Relaxed structures: Fd-3m HfW2(111) on I4/mcm TiSb2(112)

2 cells of HfW2(111) on 1 of TiSb2(112), with [10-1] along [11-1]; the film is strained by +3.6% and +2.0% in the plane and −1.7% along its normal. The learned potential PET-MAD placed the film on the substrate, for up to three pairs of terminations. DFT then relaxed up to 6 Å on each side of the interface, with the rest of the substrate held and the rest of the film rigid, and the same atoms of each slab alone.

The interface (12 Hf, 20 Sb, 10 Ti and 24 W atoms), relaxed in r2SCAN+rVV10:
66
Lattice="5.5371 0 0 0 9.4434 0 0 0 38.4" pbc="T T F"
Sb 1.532 5.572 7.416
Sb 1.523 8.592 7.412
Ti 4.372 4.785 7.74
Ti 4.369 9.379 7.737
Sb 5.509 2.358 8.173
Sb 4.329 7.084 9.305
Ti 0.246 0.027 10.03
Sb 2.989 0.929 9.996
Sb 2.985 3.789 9.989
Ti 0.243 4.698 10.033
Sb 1.812 7.083 10.755
Sb 0.231 2.362 11.748
Ti 1.76 0 12.492
Ti 1.76 4.722 12.492
Sb 4.529 5.648 12.492
Sb 4.529 8.517 12.492
Sb 3.306 2.361 13.241
Sb 1.743 7.083 14.185
Sb 0.501 0.925 14.951
Sb 0.506 3.795 14.957
Ti 3.259 4.737 14.961
Ti 3.262 9.429 14.954
Sb 4.81 7.086 15.675
Sb 3.424 2.361 16.598
Ti 4.757 0.052 17.38
Ti 4.754 4.669 17.401
Sb 1.967 5.56 17.542
Sb 1.974 8.632 17.511
Sb 1.604 2.362 18.738
Sb 4.662 7.099 18.943
W 4.565 2.382 19.845
W 0.455 4.715 19.897
W 3.286 4.713 19.939
W 0.503 9.431 19.912
W 3.229 0.004 19.96
W 1.882 7.101 20.065
Hf 1.87 2.367 21.662
Hf 4.63 7.095 21.785
W 4.634 0.817 22.091
W 1.862 5.502 22.13
Hf 4.636 3.916 22.635
Hf 1.858 8.672 22.665
W 0.48 1.583 24.259
W 3.25 1.583 24.268
W 1.87 3.929 24.27
W 0.482 6.295 24.291
W 3.247 6.292 24.294
W 4.63 8.673 24.276
Hf 4.632 3.933 25.88
Hf 1.864 8.655 25.88
W 1.865 2.358 26.417
W 4.633 7.079 26.417
Hf 4.634 0.785 26.943
Hf 1.865 5.507 26.943
W 1.866 0.78 28.557
W 0.482 3.144 28.563
W 3.251 3.144 28.561
W 4.635 5.501 28.557
W 0.482 7.865 28.561
W 3.25 7.865 28.563
Hf 4.638 0.782 30.091
Hf 1.869 5.504 30.091
W 4.638 3.917 30.593
W 1.87 8.639 30.593
Hf 1.865 2.35 31
Hf 4.634 7.071 31

The strained slab of Fd-3m HfW2(111) alone (12 Hf and 24 W atoms), relaxed in r2SCAN+rVV10:
36
Lattice="5.5371 0 0 0 9.4434 0 0 0 24" pbc="T T F"
W 4.616 2.414 6.571
W 0.406 4.705 6.571
W 3.291 4.707 6.571
W 1.847 7.136 6.571
W 0.522 9.428 6.572
W 3.174 9.426 6.571
Hf 1.848 2.361 7.991
Hf 4.617 7.082 7.991
W 4.617 0.784 8.586
W 1.848 5.506 8.586
Hf 4.617 3.935 9.132
Hf 1.848 8.656 9.132
W 0.468 1.574 10.729
W 3.228 1.574 10.729
W 1.848 3.931 10.733
W 0.46 6.296 10.729
W 3.236 6.296 10.729
W 4.617 8.652 10.733
Hf 4.616 3.932 12.338
Hf 1.847 8.654 12.338
W 1.849 2.357 12.875
W 4.617 7.078 12.875
Hf 4.618 0.784 13.401
Hf 1.849 5.506 13.401
W 1.85 0.778 15.015
W 0.465 3.143 15.021
W 3.234 3.143 15.019
W 4.619 5.5 15.015
W 0.466 7.864 15.019
W 3.234 7.864 15.021
Hf 4.622 0.781 16.55
Hf 1.853 5.503 16.55
W 4.622 3.916 17.051
W 1.854 8.637 17.051
Hf 1.849 2.349 17.458
Hf 4.617 7.07 17.458

The interface (12 Hf, 20 Sb, 10 Ti and 24 W atoms), relaxed in r2SCAN+rVV10:
66
Lattice="5.5371 0 0 0 9.4434 0 0 0 38.4" pbc="T T F"
Sb 3.29 2.363 7.369
Sb 1.455 5.618 8.009
Sb 1.446 8.542 8.006
Ti 4.294 4.76 8.283
Ti 4.29 9.406 8.284
Sb 0.391 2.358 8.732
Sb 4.293 7.084 9.853
Ti 0.256 0.022 10.622
Sb 3.008 0.921 10.622
Sb 3.004 3.798 10.614
Ti 0.252 4.703 10.624
Sb 1.796 7.083 11.327
Sb 0.228 2.362 12.326
Ti 1.76 0 13.08
Ti 1.76 4.722 13.08
Sb 4.529 5.648 13.08
Sb 4.529 8.517 13.08
Sb 3.285 2.353 13.777
Sb 1.691 7.072 14.875
Sb 0.445 3.8 15.448
Sb 0.481 0.893 15.487
Ti 3.234 4.727 15.538
Ti 3.245 9.414 15.573
Sb 4.811 7.08 16.483
Sb 3.273 2.336 17.109
Ti 4.845 0.048 17.978
Ti 4.752 4.681 18.035
Sb 2.081 5.439 18.105
Sb 2.189 8.755 18.381
Sb 0.697 2.415 18.516
Hf 0.521 6.913 20.027
Hf 3.455 2.197 20.057
W 0.616 0.54 20.417
W 3.485 5.331 20.419
Hf 0.623 3.795 21.072
Hf 3.438 8.495 21.062
W 2.03 1.377 22.572
W 4.812 1.383 22.581
W 3.422 3.749 22.573
W 2.049 6.109 22.552
W 4.809 6.107 22.59
W 0.655 8.459 22.585
Hf 0.651 3.738 24.188
Hf 3.429 8.462 24.191
W 3.42 2.162 24.721
W 0.663 6.877 24.721
Hf 0.657 0.587 25.246
Hf 3.425 5.308 25.246
W 3.425 0.581 26.862
W 2.041 2.942 26.863
W 4.81 2.942 26.865
W 0.656 5.303 26.862
W 2.041 7.664 26.865
W 4.809 7.664 26.863
Hf 0.656 0.576 28.492
Hf 3.425 5.298 28.492
W 0.658 3.723 28.996
W 3.426 8.444 28.996
Hf 3.426 2.149 29.618
Hf 0.657 6.87 29.618
W 0.652 2.106 31.048
W 2.08 4.52 31.04
W 4.771 4.521 31.036
W 3.421 6.828 31.048
W 2.002 9.243 31.036
W 4.848 9.242 31.04

The strained slab of Fd-3m HfW2(111) alone (12 Hf and 24 W atoms), relaxed in r2SCAN+rVV10:
36
Lattice="5.5371 0 0 0 9.4434 0 0 0 24" pbc="T T F"
Hf 3.436 2.166 6.538
Hf 0.667 6.888 6.538
W 0.667 0.606 6.99
W 3.436 5.327 6.99
Hf 0.667 3.742 7.508
Hf 3.436 8.464 7.508
W 2.054 1.379 9.004
W 4.818 1.379 9.004
W 3.436 3.737 9.002
W 2.049 6.101 9.004
W 4.822 6.101 9.004
W 0.667 8.459 9.002
Hf 0.667 3.736 10.616
Hf 3.435 8.458 10.616
W 3.436 2.158 11.132
W 0.667 6.88 11.132
Hf 0.667 0.587 11.657
Hf 3.435 5.308 11.657
W 3.435 0.581 13.274
W 2.051 2.942 13.274
W 4.82 2.942 13.276
W 0.666 5.303 13.274
W 2.051 7.664 13.276
W 4.819 7.664 13.274
Hf 0.666 0.576 14.903
Hf 3.435 5.298 14.903
W 0.668 3.723 15.408
W 3.436 8.444 15.408
Hf 3.436 2.149 16.029
Hf 0.667 6.87 16.029
W 4.781 4.521 17.448
W 2.012 9.243 17.448
W 0.663 2.106 17.46
W 2.09 4.52 17.451
W 3.431 6.828 17.46
W 4.858 9.242 17.451

The interface (12 Hf, 20 Sb, 10 Ti and 24 W atoms), relaxed in r2SCAN+rVV10:
66
Lattice="5.5371 0 0 0 9.4434 0 0 0 38.4" pbc="T T F"
Sb 3.29 2.363 7.209
Sb 1.455 5.618 7.849
Sb 1.446 8.542 7.846
Ti 4.294 4.76 8.123
Ti 4.29 9.406 8.124
Sb 0.391 2.358 8.572
Sb 4.293 7.084 9.693
Ti 0.256 0.022 10.462
Sb 3.008 0.921 10.462
Sb 3.004 3.798 10.454
Ti 0.252 4.703 10.464
Sb 1.796 7.083 11.166
Sb 0.228 2.362 12.166
Ti 1.76 0 12.92
Ti 1.76 4.722 12.92
Sb 4.529 5.648 12.92
Sb 4.529 8.517 12.92
Sb 3.31 2.359 13.677
Sb 1.736 7.083 14.608
Sb 0.506 0.918 15.363
Sb 0.506 3.799 15.361
Ti 3.262 4.727 15.387
Ti 3.26 9.438 15.392
Sb 4.82 7.077 16.108
Sb 3.005 2.361 17.149
Ti 4.9 4.842 17.778
Ti 4.906 9.312 17.782
Sb 2.207 5.67 17.974
Sb 2.218 8.501 17.995
Sb 5.339 2.362 19.005
W 2.419 2.385 20.133
W 0.856 0.032 20.195
W 3.684 0.023 20.194
W 0.905 4.683 20.204
W 3.628 4.716 20.198
W 4.994 7.116 20.168
Hf 2.258 7.115 21.726
Hf 5.058 2.383 21.918
W 2.277 0.825 22.332
W 5.063 5.557 22.309
Hf 2.286 3.96 22.86
Hf 5.049 8.673 22.855
W 0.902 1.605 24.48
W 3.666 1.601 24.48
W 5.049 3.975 24.471
W 0.903 6.333 24.456
W 3.664 6.328 24.456
W 2.286 8.678 24.462
Hf 2.284 3.963 26.069
Hf 5.052 8.685 26.069
W 5.053 2.388 26.606
W 2.285 7.109 26.606
Hf 2.285 0.815 27.133
Hf 5.054 5.537 27.133
W 5.055 0.809 28.747
W 2.286 5.531 28.747
W 0.902 3.174 28.751
W 3.67 3.174 28.752
W 0.902 7.896 28.752
W 3.671 7.895 28.751
Hf 2.289 0.813 30.281
Hf 5.058 5.534 30.281
W 2.29 3.947 30.782
W 5.059 8.668 30.782
Hf 5.054 2.38 31.189
Hf 2.285 7.101 31.189
